Relaxed structures from a DFT study of one Ga atom on free-standing monolayer 1T-PtS2 with one S vacancy in the upper face

They can include metastable forms and reference structures, such as a clean host or a free molecule. Learned potentials proposed many of the starting structures, and made any amorphous part.

A slab (GaPt16S31, net moment 1 μB), relaxed in r2SCAN+rVV10:
48
Lattice="14.0943 0 0 -7.0471 12.206 0 0 0 16" pbc="T T F"
S 0.008 2.038 6.3
S 10.467 2.095 6.285
S -1.764 5.089 6.319
S 1.78 5.089 6.325
S 7.046 8.023 6.287
S -3.524 8.138 6.319
S 0.015 8.148 6.315
S 3.549 8.149 6.331
S -5.279 11.197 6.299
S -1.752 11.206 6.324
S 1.783 11.209 6.33
S 5.334 11.22 6.318
S 3.537 2.045 6.352
S 7.051 2.037 6.361
S 5.288 5.093 6.362
S 8.805 5.087 6.351
Pt 1.731 1.001 7.509
Pt 5.272 1.022 7.595
Pt 8.823 1.029 7.596
Pt 12.421 1.015 7.556
Pt 0.006 4.076 7.553
Pt 3.519 4.058 7.596
Pt 7.049 4.072 7.604
Pt 10.575 4.069 7.582
Pt -1.753 7.128 7.562
Pt 1.776 7.13 7.568
Pt 5.3 7.131 7.598
Pt 8.809 7.128 7.582
Pt -3.516 10.177 7.553
Pt 0.014 10.183 7.567
Pt 3.552 10.191 7.559
Pt 7.089 10.254 7.554
S 7.048 -0.001 8.836
S 10.629 0.014 8.812
S -1.731 3.039 8.803
S 1.725 3.013 8.815
S 8.817 3.062 8.849
S -3.504 6.117 8.83
S 0.009 6.113 8.809
S 3.521 6.108 8.837
S 7.059 6.11 8.85
S -5.282 9.192 8.804
S -1.75 9.161 8.809
S 1.781 9.168 8.81
S 5.325 9.203 8.812
S -3.577 12.196 8.815
S 5.281 3.052 8.858
Ga 6.575 11.933 9.715

A slab (GaPt16S31, net moment 1 μB), relaxed in r2SCAN+rVV10:
48
Lattice="14.0943 0 0 -7.0471 12.206 0 0 0 16" pbc="T T F"
Ga 12.208 1.088 5.898
S 10.309 2.185 7.368
S 0.012 2.003 7.598
S 3.562 2.049 7.594
S 7.012 2.045 7.58
S -1.755 5.09 7.567
S 1.769 5.079 7.591
S 5.277 5.09 7.604
S 8.782 5.111 7.579
S -3.522 8.132 7.591
S 0.006 8.134 7.587
S 3.533 8.135 7.591
S 7.054 8.096 7.592
S -5.268 11.179 7.569
S -1.756 11.19 7.591
S 1.762 11.181 7.567
S 5.318 11.195 7.598
Pt 1.762 0.97 8.777
Pt 8.803 1.019 8.793
Pt 12.397 0.981 8.844
Pt -0.007 4.061 8.82
Pt 7.039 4.073 8.84
Pt 10.566 4.073 8.793
Pt -1.756 7.113 8.832
Pt 1.769 7.116 8.837
Pt -3.515 10.167 8.83
Pt 0.009 10.17 8.832
Pt 3.527 10.182 8.82
Pt 7.088 10.195 8.776
Pt 5.277 1.015 8.85
Pt 3.511 4.05 8.854
Pt 5.295 7.141 8.853
Pt 8.807 7.128 8.85
S 10.603 0.031 10.031
S 12.321 3.009 10.031
S 7.068 0.001 10.079
S 1.729 2.994 10.072
S 5.285 3.048 10.102
S 8.815 3.048 10.05
S -3.514 6.084 10.078
S 0.004 6.086 10.074
S 3.527 6.101 10.088
S 7.05 6.106 10.102
S -1.751 9.148 10.084
S -5.297 9.198 10.078
S 1.779 9.16 10.074
S 5.319 9.211 10.071
S -3.567 12.194 10.078

A slab (GaPt16S31, net moment 1 μB), relaxed in r2SCAN+rVV10:
48
Lattice="14.0943 0 0 -7.0471 12.206 0 0 0 16" pbc="T T F"
Ga 7.046 10.078 5.894
S 7.045 7.885 7.387
S -0.002 2.085 7.57
S 3.556 2.091 7.594
S 7.045 2.056 7.608
S 10.534 2.09 7.595
S -1.769 5.121 7.594
S 1.764 5.121 7.594
S 5.276 5.081 7.585
S 8.814 5.081 7.584
S -3.52 8.171 7.572
S -0.002 8.173 7.591
S 3.516 8.171 7.572
S -5.309 11.244 7.6
S -1.767 11.229 7.595
S 1.762 11.229 7.596
S 5.305 11.244 7.6
Pt 1.717 1.071 8.778
Pt 12.373 1.071 8.778
Pt -0.002 4.109 8.831
Pt 7.045 4.089 8.846
Pt 5.282 7.145 8.8
Pt 8.808 7.145 8.8
Pt -1.767 7.159 8.836
Pt 1.762 7.159 8.836
Pt -3.536 10.199 8.824
Pt -0.002 10.21 8.84
Pt 3.532 10.199 8.825
Pt 7.045 10.267 8.844
Pt 5.26 1.045 8.858
Pt 8.83 1.045 8.858
Pt 3.515 4.093 8.854
Pt 10.575 4.092 8.853
S 5.324 9.197 10.039
S 8.766 9.197 10.039
S 3.454 0.031 10.074
S 7.045 0.033 10.093
S 10.636 0.031 10.075
S -1.732 3.049 10.078
S 1.728 3.049 10.078
S 5.279 3.082 10.106
S 8.811 3.082 10.106
S -3.537 6.149 10.082
S -0.002 6.145 10.087
S 3.533 6.149 10.083
S 7.045 6.14 10.058
S -1.777 9.197 10.077
S 1.773 9.197 10.078

A slab (GaPt16S31, net moment 1 μB), relaxed in r2SCAN+rVV10:
48
Lattice="14.0943 0 0 -7.0471 12.206 0 0 0 16" pbc="T T F"
Ga -0.002 0.052 5.887
S 3.65 2.115 7.512
S 10.439 2.115 7.511
S -0.002 2.002 7.596
S 7.045 2.052 7.594
S -1.767 5.083 7.601
S 1.763 5.083 7.601
S 5.29 5.097 7.606
S 8.8 5.097 7.606
S -3.525 8.128 7.605
S -0.002 8.129 7.592
S 3.521 8.128 7.605
S 7.045 8.086 7.591
S -5.298 11.183 7.588
S -1.757 11.189 7.591
S 1.753 11.189 7.591
S 5.294 11.182 7.588
Pt 1.751 0.984 8.789
Pt 5.285 1.025 8.832
Pt 8.805 1.025 8.832
Pt 12.339 0.984 8.788
Pt -0.002 4.063 8.838
Pt 3.52 4.059 8.846
Pt 10.57 4.059 8.845
Pt -1.764 7.113 8.848
Pt 1.76 7.113 8.849
Pt -3.513 10.168 8.838
Pt -0.002 10.17 8.841
Pt 3.509 10.168 8.838
Pt 7.045 10.183 8.793
Pt 7.045 4.076 8.855
Pt 5.288 7.135 8.863
Pt 8.802 7.135 8.863
S 3.487 0.015 10.057
S 10.603 0.015 10.057
S 1.755 2.991 10.06
S 5.284 3.048 10.093
S 8.807 3.048 10.093
S 12.335 2.991 10.06
S -0.002 6.089 10.089
S 3.52 6.101 10.103
S 7.045 6.111 10.113
S 10.57 6.101 10.103
S -5.309 9.202 10.09
S -1.76 9.153 10.089
S 1.756 9.153 10.089
S 5.305 9.202 10.09
S -0.002 12.202 10.093

A slab (GaPt16S31, net moment 1 μB), relaxed in r2SCAN+rVV10:
48
Lattice="14.0943 0 0 -7.0471 12.206 0 0 0 16" pbc="T T F"
S 7.036 2.043 6.74
S 3.618 2.11 6.707
S 10.44 2.11 6.674
S 8.795 5.091 6.741
S 7.029 8.017 6.707
S -1.748 5.078 6.797
S 1.749 5.079 6.814
S 5.268 5.096 6.761
S -3.513 8.135 6.782
S 0.01 8.131 6.796
S 3.524 8.152 6.815
S -1.755 11.181 6.782
S 1.776 11.181 6.797
S -0.003 1.993 6.904
S -5.28 11.186 6.864
S 5.32 11.213 6.904
Pt 5.298 1.028 8.002
Pt 8.78 1.029 8.008
Pt 3.527 4.072 8.035
Pt 7.037 4.074 7.992
Pt 10.545 4.088 8.008
Pt -1.756 7.116 8.039
Pt 5.284 7.116 8.036
Pt 8.806 7.103 8.002
Pt 0.007 10.169 8.039
Pt 1.841 1.016 8.105
Pt 12.234 1.075 8.13
Pt -0.006 4.064 8.083
Pt 1.762 7.12 8.055
Pt 7.088 10.104 8.106
Pt -3.499 10.157 8.055
Pt 3.525 10.179 8.083
Ga 14.03 0.036 9.219
S 8.785 3.065 9.244
S 7.034 0.003 9.276
S 10.49 0.028 9.313
S 1.788 3.061 9.326
S 5.298 3.053 9.262
S 12.268 3.108 9.313
S -0.003 6.108 9.301
S 3.526 6.101 9.302
S 7.052 6.091 9.262
S 10.562 6.113 9.276
S -5.246 9.105 9.306
S -1.743 9.144 9.291
S 5.291 9.127 9.326
S 1.757 9.155 9.301
S -3.462 12.196 9.306

A slab (GaPt16S31, net moment 1 μB), relaxed in r2SCAN+rVV10:
48
Lattice="14.0943 0 0 -7.0471 12.206 0 0 0 16" pbc="T T F"
S 0.09 2.116 6.514
S 5.26 11.071 6.515
S -5.232 11.158 6.544
S 3.609 2.058 6.619
S 1.796 5.044 6.602
S 0.013 8.13 6.635
S 3.577 8.129 6.602
S 7.069 8.053 6.62
S -1.787 5.071 6.735
S 5.335 5.057 6.679
S -3.505 8.11 6.655
S -1.729 11.186 6.655
S 1.762 11.218 6.735
S 7.108 2.034 6.761
S 8.84 5.034 6.761
S 10.665 1.98 7.087
Ga 13.224 0.503 7.82
Pt 1.782 0.967 7.769
Pt 1.795 7.101 7.846
Pt 7.101 10.179 7.769
Pt 5.284 1.006 7.925
Pt 3.54 4.04 7.899
Pt 0.034 4.079 7.904
Pt -1.742 7.126 7.923
Pt 5.319 7.12 7.899
Pt 8.819 7.127 7.925
Pt 3.532 10.137 7.904
Pt -3.505 10.161 7.865
Pt 0.005 10.152 7.923
Pt 7.062 4.06 7.999
Pt 8.783 0.967 8.101
Pt 10.602 4.117 8.101
S 1.77 2.97 9.101
S 0.062 6.111 9.13
S 3.536 6.096 9.124
S 1.786 9.097 9.13
S -5.303 9.222 9.097
S 5.36 9.188 9.102
S -3.591 12.188 9.096
S 5.27 3.032 9.198
S 7.057 6.126 9.198
S -3.517 6.201 9.224
S -1.762 9.155 9.158
S -0.082 12.152 9.223
S 8.787 3.064 9.341
Pt 11.705 1.379 9.389
S -1.623 3.481 9.486
S 3.221 11.872 9.486

A slab (GaPt16S31, net moment 1 μB), relaxed in r2SCAN+rVV10:
48
Lattice="14.0943 0 0 -7.0471 12.206 0 0 0 16" pbc="T T F"
S 0.107 2.1 6.485
S 10.434 2.113 6.492
S 1.796 5.051 6.533
S 3.57 8.125 6.533
S 5.282 11.063 6.485
S 3.559 2.038 6.575
S 7.061 2.032 6.595
S -1.746 5.087 6.606
S 5.312 5.071 6.576
S 8.818 5.075 6.595
S -3.51 8.132 6.585
S 0.009 8.132 6.574
S 7.062 8.105 6.576
S -5.284 11.188 6.565
S -1.75 11.18 6.585
S 1.768 11.175 6.606
Ga 12.33 1.019 7.209
Pt 1.776 0.996 7.773
Pt 5.287 1.01 7.831
Pt 3.541 4.043 7.819
Pt 0.029 4.084 7.836
Pt 7.067 4.057 7.847
Pt -1.746 7.122 7.84
Pt 1.789 7.104 7.783
Pt 5.316 7.118 7.819
Pt 8.816 7.122 7.831
Pt 3.525 10.139 7.836
Pt -3.518 10.169 7.821
Pt 0.006 10.157 7.84
Pt 7.073 10.17 7.773
Pt 8.809 0.982 7.875
Pt 10.601 4.086 7.875
S 3.543 6.092 9.038
S 1.766 3.006 9.065
S 5.299 3.039 9.091
S 8.832 3.038 9.108
S -3.522 6.121 9.089
S 0.044 6.107 9.06
S 7.065 6.097 9.091
S 1.781 9.114 9.06
S -5.306 9.197 9.058
S -1.761 9.154 9.088
S 5.327 9.174 9.065
S -3.571 12.203 9.058
S -0.014 12.195 9.089
S -1.677 3.425 9.345
S 3.242 11.946 9.345
Pt 11.882 1.278 9.515

A slab (GaPt16S31, net moment 1 μB), relaxed in r2SCAN+rVV10:
48
Lattice="14.0943 0 0 -7.0471 12.206 0 0 0 16" pbc="T T F"
S 0.193 2.184 6.55
S 5.252 10.947 6.55
S 10.372 2.149 6.673
Ga 12.336 1.015 6.892
S 3.569 2.047 6.924
S -1.796 5.103 6.888
S 1.764 5.118 6.894
S 5.296 5.08 6.945
S 3.497 8.12 6.894
S 7.059 8.091 6.923
S -0.032 8.156 6.931
S -5.355 11.229 6.905
S 1.73 11.21 6.889
S 7.026 2.018 6.988
S 8.812 5.112 6.988
S -3.559 8.159 6.965
S -1.799 11.208 6.965
Pt 1.631 1.03 8.095
Pt -0.02 4.059 8.075
Pt 3.522 10.194 8.075
Pt 6.97 10.278 8.095
Pt 5.256 1.021 8.23
Pt 8.858 1.018 8.156
Pt 10.595 4.026 8.156
Pt 3.498 4.064 8.171
Pt 7.044 4.07 8.212
Pt -1.786 7.126 8.175
Pt 1.744 7.13 8.165
Pt 5.277 7.144 8.171
Pt 8.791 7.143 8.23
Pt -3.589 10.209 8.177
Pt -0.017 10.19 8.175
Pt 12.986 0.64 9.14
S 3.369 0.048 9.406
S 7.095 0.014 9.437
S -1.66 2.951 9.402
S 1.691 3.038 9.355
S 8.845 3.031 9.428
S 5.259 3.069 9.45
S -0.022 6.053 9.386
S 3.505 6.114 9.405
S 7.019 6.117 9.45
S 10.582 6.055 9.437
S -1.796 9.174 9.427
S 1.794 9.199 9.386
S 5.262 9.222 9.355
S 8.69 9.265 9.405
S 3.661 12.168 9.402
